Relaxed structures from a DFT study of Co at the (10-11)[1-210] symmetric tilt grain boundary in hcp Ru

They can include metastable forms and reference structures, such as a clean host or a free molecule. Learned potentials proposed many of the starting structures, and made any amorphous part.

A bicrystal and its third vector (CoRu139, net moment 1.3 μB), relaxed in r2SCAN:
140
Lattice="6.7603 -4.8633 0 6.7603 4.8633 0 0 0 28.8312" pbc="T T T"
Ru 6.081 -2.669 0
Ru 8.786 -2.669 0
Ru 2.025 -0.428 0
Ru 4.73 -0.428 0
Ru 7.434 -0.429 0
Ru 10.138 -0.428 0
Ru 12.843 -0.428 0
Ru 4.73 2.195 0
Ru 7.434 2.195 0
Ru 10.138 2.195 0
Ru 7.434 -4.099 1.888
Ru 3.378 0.764 1.887
Ru 6.082 0.764 1.887
Ru 8.786 0.764 1.887
Ru 11.49 0.764 1.887
Ru 4.73 -1.522 2.276
Ru 7.434 -1.521 2.277
Ru 10.138 -1.522 2.276
Ru 6.082 3.342 2.276
Ru 8.786 3.342 2.276
Ru 6.082 -3.01 3.976
Ru 8.786 -3.01 3.976
Ru 4.73 1.853 3.977
Ru 7.434 1.853 3.977
Ru 10.138 1.853 3.977
Ru 0.674 -0.393 4.296
Ru 3.377 -0.394 4.296
Ru 6.081 -0.394 4.296
Ru 8.786 -0.394 4.296
Ru 11.49 -0.394 4.296
Ru 4.729 -1.879 6.019
Ru 7.434 -1.878 6.019
Ru 10.139 -1.879 6.019
Ru 6.082 2.984 6.017
Ru 8.786 2.984 6.017
Ru 6.08 -4.122 6.362
Ru 2.027 0.741 6.362
Ru 4.73 0.741 6.363
Ru 7.434 0.74 6.364
Ru 10.138 0.741 6.363
Ru 3.378 -0.751 8.071
Ru 6.082 -0.753 8.069
Ru 8.787 -0.753 8.069
Ru 11.491 -0.751 8.071
Ru 7.434 4.113 8.064
Ru 4.731 -2.996 8.413
Ru 7.434 -2.999 8.416
Ru 3.377 1.867 8.413
Ru 6.083 1.868 8.412
Ru 8.786 1.868 8.412
Ru 2.023 0.383 10.136
Ru 4.731 0.38 10.134
Ru 7.434 0.382 10.13
Ru 10.138 0.38 10.134
Ru 12.846 0.383 10.136
Ru 3.371 -1.859 10.461
Ru 6.086 -1.869 10.456
Ru 8.782 -1.869 10.457
Ru 4.737 3.004 10.461
Ru 7.434 2.996 10.452
Ru 4.733 -3.354 12.147
Ru 3.375 1.509 12.147
Ru 6.082 1.511 12.149
Ru 8.786 1.511 12.149
Ru 7.434 -3.351 12.19
Ru 2.019 -0.771 12.542
Ru 4.728 -0.77 12.534
Ru 7.434 -0.78 12.543
Ru 10.141 -0.77 12.534
Ru 6.089 4.092 12.541
Ru 3.374 -2.206 14.416
Ru 6.116 -2.219 14.416
Ru 8.752 -2.219 14.416
Co 0.674 0.396 14.415
Ru 3.358 0.416 14.416
Ru 6.072 0.414 14.416
Ru 8.797 0.414 14.416
Ru 11.511 0.416 14.416
Ru 4.734 2.658 14.416
Ru 7.434 2.658 14.416
Ru 2.019 -0.771 16.29
Ru 4.728 -0.771 16.297
Ru 7.434 -0.78 16.288
Ru 10.14 -0.771 16.297
Ru 6.088 4.092 16.29
Ru 7.434 -3.35 16.641
Ru 4.732 -3.354 16.684
Ru 3.375 1.51 16.684
Ru 6.082 1.512 16.682
Ru 8.786 1.512 16.682
Ru 3.371 -1.859 18.371
Ru 6.086 -1.869 18.375
Ru 8.782 -1.869 18.375
Ru 4.737 3.004 18.371
Ru 7.434 2.997 18.38
Ru 2.022 0.382 18.696
Ru 4.73 0.38 18.696
Ru 7.434 0.381 18.701
Ru 10.137 0.38 18.696
Ru 12.845 0.382 18.696
Ru 4.73 -2.997 20.418
Ru 7.434 -3.001 20.416
Ru 3.377 1.866 20.418
Ru 6.082 1.867 20.42
Ru 8.785 1.867 20.42
Ru 3.378 -0.752 20.76
Ru 6.081 -0.754 20.763
Ru 8.786 -0.754 20.763
Ru 11.49 -0.752 20.76
Ru 7.434 4.112 20.767
Ru 6.081 -4.122 22.469
Ru 2.027 0.741 22.469
Ru 4.73 0.741 22.468
Ru 7.434 0.74 22.467
Ru 10.138 0.741 22.468
Ru 4.73 -1.878 22.813
Ru 7.434 -1.878 22.813
Ru 10.139 -1.878 22.813
Ru 6.082 2.985 22.814
Ru 8.786 2.985 22.815
Ru 0.674 -0.393 24.536
Ru 3.378 -0.394 24.536
Ru 6.082 -0.394 24.536
Ru 8.787 -0.394 24.536
Ru 11.491 -0.394 24.536
Ru 6.082 -3.011 24.856
Ru 8.786 -3.011 24.856
Ru 4.73 1.852 24.855
Ru 7.434 1.853 24.854
Ru 10.138 1.852 24.855
Ru 4.73 -1.523 26.556
Ru 7.434 -1.522 26.555
Ru 10.138 -1.523 26.556
Ru 6.082 3.341 26.556
Ru 8.786 3.341 26.556
Ru 7.434 -4.099 26.945
Ru 3.378 0.764 26.945
Ru 6.082 0.764 26.945
Ru 8.786 0.764 26.945
Ru 11.49 0.764 26.945

A bicrystal and its third vector (CoRu83, net moment 1.5 μB), relaxed in r2SCAN:
84
Lattice="4.0562 -4.8633 0 4.0562 4.8633 0 0.0001 0.0001 28.8106" pbc="T T T"
Ru 3.38 -2.665 0.001
Ru 2.028 -0.422 0.001
Ru 4.732 -0.423 0.001
Ru 7.436 -0.423 0.001
Ru 2.028 2.199 0
Ru 4.732 2.199 0.001
Ru 0.676 0.77 1.889
Ru 3.38 0.77 1.89
Ru 6.084 0.771 1.889
Ru 2.028 -1.515 2.278
Ru 4.732 -1.516 2.276
Ru 3.38 3.348 2.278
Ru 3.38 -3.005 3.977
Ru 2.028 1.858 3.977
Ru 4.732 1.857 3.979
Ru 0.676 -0.39 4.296
Ru 3.381 -0.389 4.298
Ru 6.084 -0.39 4.298
Ru 2.028 -1.874 6.02
Ru 4.732 -1.873 6.021
Ru 3.379 2.988 6.02
Ru 2.028 0.746 6.364
Ru 4.732 0.743 6.365
Ru 7.436 0.747 6.364
Ru 0.676 -0.746 8.066
Ru 3.38 -0.748 8.074
Ru 6.084 -0.748 8.074
Ru 4.732 -2.997 8.414
Ru 3.38 1.873 8.414
Ru 6.084 1.873 8.414
Ru 2.025 0.383 10.137
Ru 4.732 0.39 10.132
Ru 7.439 0.384 10.137
Ru 3.38 -1.859 10.465
Ru 6.084 -1.86 10.465
Ru 4.732 2.999 10.451
Ru 3.379 1.512 12.145
Ru 6.085 1.512 12.146
Ru 4.732 -3.346 12.187
Ru 2.021 -0.762 12.536
Ru 4.732 -0.779 12.54
Ru 7.443 -0.762 12.535
Ru 3.405 -2.216 14.406
Ru 6.059 -2.216 14.407
Co 0.676 0.396 14.407
Ru 3.367 0.418 14.406
Ru 6.098 0.418 14.407
Ru 4.732 2.664 14.407
Ru 2.022 -0.762 16.279
Ru 4.732 -0.778 16.273
Ru 7.444 -0.762 16.278
Ru 4.733 -3.346 16.626
Ru 3.379 1.512 16.667
Ru 6.086 1.512 16.668
Ru 3.38 -1.859 18.348
Ru 6.085 -1.86 18.348
Ru 4.733 2.999 18.363
Ru 2.026 0.383 18.677
Ru 4.733 0.39 18.682
Ru 7.439 0.383 18.677
Ru 4.732 -2.997 20.4
Ru 3.381 1.873 20.399
Ru 6.084 1.873 20.399
Ru 0.677 -0.746 20.747
Ru 3.381 -0.748 20.74
Ru 6.085 -0.748 20.739
Ru 2.029 0.747 22.449
Ru 4.733 0.744 22.449
Ru 7.436 0.747 22.449
Ru 2.029 -1.874 22.794
Ru 4.732 -1.873 22.792
Ru 3.38 2.989 22.794
Ru 0.676 -0.39 24.517
Ru 3.38 -0.389 24.516
Ru 6.084 -0.389 24.516
Ru 3.38 -3.005 24.836
Ru 2.029 1.858 24.836
Ru 4.732 1.858 24.835
Ru 2.028 -1.516 26.536
Ru 4.733 -1.516 26.537
Ru 3.38 3.347 26.536
Ru 0.676 0.77 26.925
Ru 3.38 0.771 26.924
Ru 6.085 0.771 26.924

A bicrystal and its third vector (CoRu27, net moment 1.6 μB), relaxed in r2SCAN:
28
Lattice="2.7041 0 0 -1.352 4.8633 0.0001 -0.0001 0.0004 28.6629" pbc="T T T"
Ru 2.027 2.193 0
Ru 0.675 4.439 0.001
Ru 0.674 0.765 1.89
Ru 0.673 3.342 2.275
Ru 2.025 1.855 3.978
Ru -0.679 4.472 4.294
Ru 0.673 2.991 6.019
Ru 2.025 0.746 6.363
Ru -0.679 4.116 8.073
Ru 0.673 1.869 8.411
Ru 2.025 0.387 10.13
Ru -0.68 3.008 10.464
Ru 0.672 1.525 12.16
Ru 0.672 4.114 12.528
Co 0.673 0.39 14.332
Ru -0.68 2.599 14.333
Ru 0.673 4.114 16.137
Ru 0.673 1.525 16.505
Ru -0.679 3.009 18.2
Ru 2.025 0.387 18.536
Ru 0.673 1.87 20.254
Ru -0.679 4.117 20.592
Ru 2.025 0.747 22.302
Ru 0.672 2.992 22.646
Ru -0.68 4.472 24.371
Ru 2.025 1.856 24.686
Ru 0.673 3.342 26.39
Ru 0.674 0.767 26.775
